Relaxed structures: Fm-3m MgO(100) on I-42d MgSiAs2(001)

4 cells of MgO(100) on 1 of MgSiAs2(001), with [01-1] along [100]; the film is strained by −0.3% and −0.3% in the plane and +0.4% along its normal. The learned potential PET-MAD placed the film on the substrate, for up to three pairs of terminations. DFT then relaxed up to 6 Å on each side of the interface, with the rest of the substrate held and the rest of the film rigid, and the same atoms of each slab alone.

The interface (18 As, 45 Mg, 36 O and 9 Si atoms), relaxed in r2SCAN+rVV10:
108
Lattice="5.9008 0 0 0 5.9008 0 0 0 57.6" pbc="T T F"
As 1.147 3.676 7.245
Mg 0.344 5.646 8.665
Si 2.47 3.303 8.943
As 4.202 4.504 10.007
As 1.698 1.444 10.103
Mg 5.837 2.935 11.357
Si 2.97 0.004 11.474
As 1.448 4.613 12.731
As 4.425 1.275 12.789
Si 0 0 14.091
Mg 2.95 2.95 14.091
As 1.262 1.475 15.424
As 4.638 4.426 15.424
Mg 2.95 0 16.758
Si 0 2.95 16.758
As 4.426 1.688 18.092
As 1.475 4.213 18.092
Mg 0 0 19.425
Si 2.95 2.95 19.425
As 1.688 1.475 20.759
As 4.213 4.426 20.759
Si 2.95 0 22.093
Mg 0 2.95 22.093
As 4.426 1.262 23.427
As 1.475 4.638 23.427
Si 0 0 24.76
Mg 2.95 2.95 24.76
As 1.266 1.487 26.064
As 4.567 4.502 26.136
Si 0.038 3.014 27.348
Mg 2.914 0.147 27.591
As 1.621 4.097 28.689
As 4.689 1.671 28.898
Si 2.399 2.212 29.922
Mg 5.588 5.286 29.94
As 4.364 3.081 30.94
O 0.623 0.723 33.502
O 3.571 0.726 33.544
Mg 2.1 2.207 33.536
Mg 5.058 2.197 33.507
O 0.634 3.698 33.528
O 3.568 3.707 33.54
Mg 2.1 5.169 33.569
Mg 5.048 5.164 33.602
Mg 3.575 0.745 35.648
O 2.099 2.214 35.648
O 5.053 2.214 35.644
Mg 0.627 3.685 35.646
Mg 0.626 0.744 35.651
Mg 3.576 3.685 35.656
O 2.098 5.166 35.66
O 5.053 5.165 35.663
O 0.625 0.744 37.758
O 3.576 0.744 37.757
Mg 2.1 2.217 37.76
Mg 5.052 2.217 37.758
O 0.626 3.691 37.758
O 3.576 3.691 37.757
Mg 2.1 5.168 37.758
Mg 5.052 5.168 37.759
Mg 0.626 0.745 39.863
Mg 3.576 0.745 39.863
O 2.101 2.22 39.863
O 5.051 2.22 39.863
Mg 0.626 3.695 39.863
Mg 3.576 3.695 39.863
O 2.101 5.17 39.863
O 5.051 5.17 39.863
O 0.626 0.745 41.964
O 3.576 0.745 41.964
Mg 2.101 2.22 41.964
Mg 5.051 2.22 41.964
O 0.626 3.695 41.964
O 3.576 3.695 41.964
Mg 2.101 5.17 41.964
Mg 5.051 5.17 41.964
Mg 0.626 0.745 44.065
Mg 3.576 0.745 44.065
O 2.101 2.22 44.065
O 5.051 2.22 44.065
Mg 0.626 3.695 44.065
Mg 3.576 3.695 44.065
O 2.101 5.17 44.065
O 5.051 5.17 44.065
O 0.624 0.744 46.151
O 3.574 0.744 46.151
Mg 2.099 2.22 46.168
Mg 5.049 2.22 46.168
O 0.624 3.695 46.151
O 3.574 3.695 46.151
Mg 2.099 5.17 46.168
Mg 5.049 5.17 46.168
O 2.098 2.219 48.247
O 5.048 2.219 48.247
O 2.098 5.17 48.247
O 5.048 5.17 48.247
Mg 0.623 0.744 48.266
Mg 3.574 0.744 48.266
Mg 0.623 3.695 48.266
Mg 3.574 3.695 48.266
O 0.623 0.744 50.372
O 3.574 0.744 50.372
Mg 2.098 2.22 50.357
Mg 5.048 2.22 50.357
O 0.623 3.695 50.372
O 3.574 3.695 50.372
Mg 2.098 5.17 50.357
Mg 5.048 5.17 50.357

The strained slab of Fm-3m MgO(100) alone (36 Mg and 36 O atoms), relaxed in r2SCAN+rVV10:
72
Lattice="5.9008 0 0 0 5.9008 0 0 0 30.24" pbc="T T F"
O 0.625 0.785 6.682
O 3.576 0.785 6.682
Mg 2.1 2.26 6.722
Mg 5.051 2.26 6.722
O 0.625 3.735 6.682
O 3.576 3.735 6.682
Mg 2.1 5.21 6.722
Mg 5.051 5.21 6.722
Mg 0.625 0.785 8.806
Mg 3.576 0.785 8.806
O 2.1 2.26 8.813
O 5.051 2.26 8.813
Mg 0.625 3.735 8.806
Mg 3.576 3.735 8.806
O 2.1 5.21 8.813
O 5.051 5.21 8.813
O 0.625 0.785 10.915
O 3.576 0.785 10.915
Mg 2.101 2.26 10.915
Mg 5.051 2.26 10.915
O 0.625 3.735 10.915
O 3.576 3.735 10.915
Mg 2.101 5.21 10.915
Mg 5.051 5.21 10.915
Mg 0.626 0.785 13.019
Mg 3.576 0.785 13.019
O 2.101 2.26 13.019
O 5.051 2.26 13.019
Mg 0.626 3.735 13.019
Mg 3.576 3.735 13.019
O 2.101 5.21 13.019
O 5.051 5.21 13.019
O 0.626 0.785 15.12
O 3.576 0.785 15.12
Mg 2.101 2.26 15.12
Mg 5.051 2.26 15.12
O 0.626 3.735 15.12
O 3.576 3.735 15.12
Mg 2.101 5.21 15.12
Mg 5.051 5.21 15.12
Mg 0.626 0.785 17.221
Mg 3.576 0.785 17.221
O 2.101 2.26 17.221
O 5.051 2.26 17.221
Mg 0.626 3.735 17.221
Mg 3.576 3.735 17.221
O 2.101 5.21 17.221
O 5.051 5.21 17.221
O 0.624 0.784 19.307
O 3.574 0.784 19.307
Mg 2.099 2.26 19.324
Mg 5.049 2.26 19.324
O 0.624 3.735 19.307
O 3.574 3.735 19.307
Mg 2.099 5.21 19.324
Mg 5.049 5.21 19.324
Mg 0.623 0.784 21.422
Mg 3.574 0.784 21.422
O 2.098 2.259 21.403
O 5.048 2.259 21.403
Mg 0.623 3.735 21.422
Mg 3.574 3.735 21.422
O 2.098 5.21 21.403
O 5.048 5.21 21.403
O 0.623 0.784 23.529
O 3.574 0.784 23.529
Mg 2.098 2.26 23.513
Mg 5.048 2.26 23.513
O 0.623 3.735 23.529
O 3.574 3.735 23.529
Mg 2.098 5.21 23.513
Mg 5.048 5.21 23.513
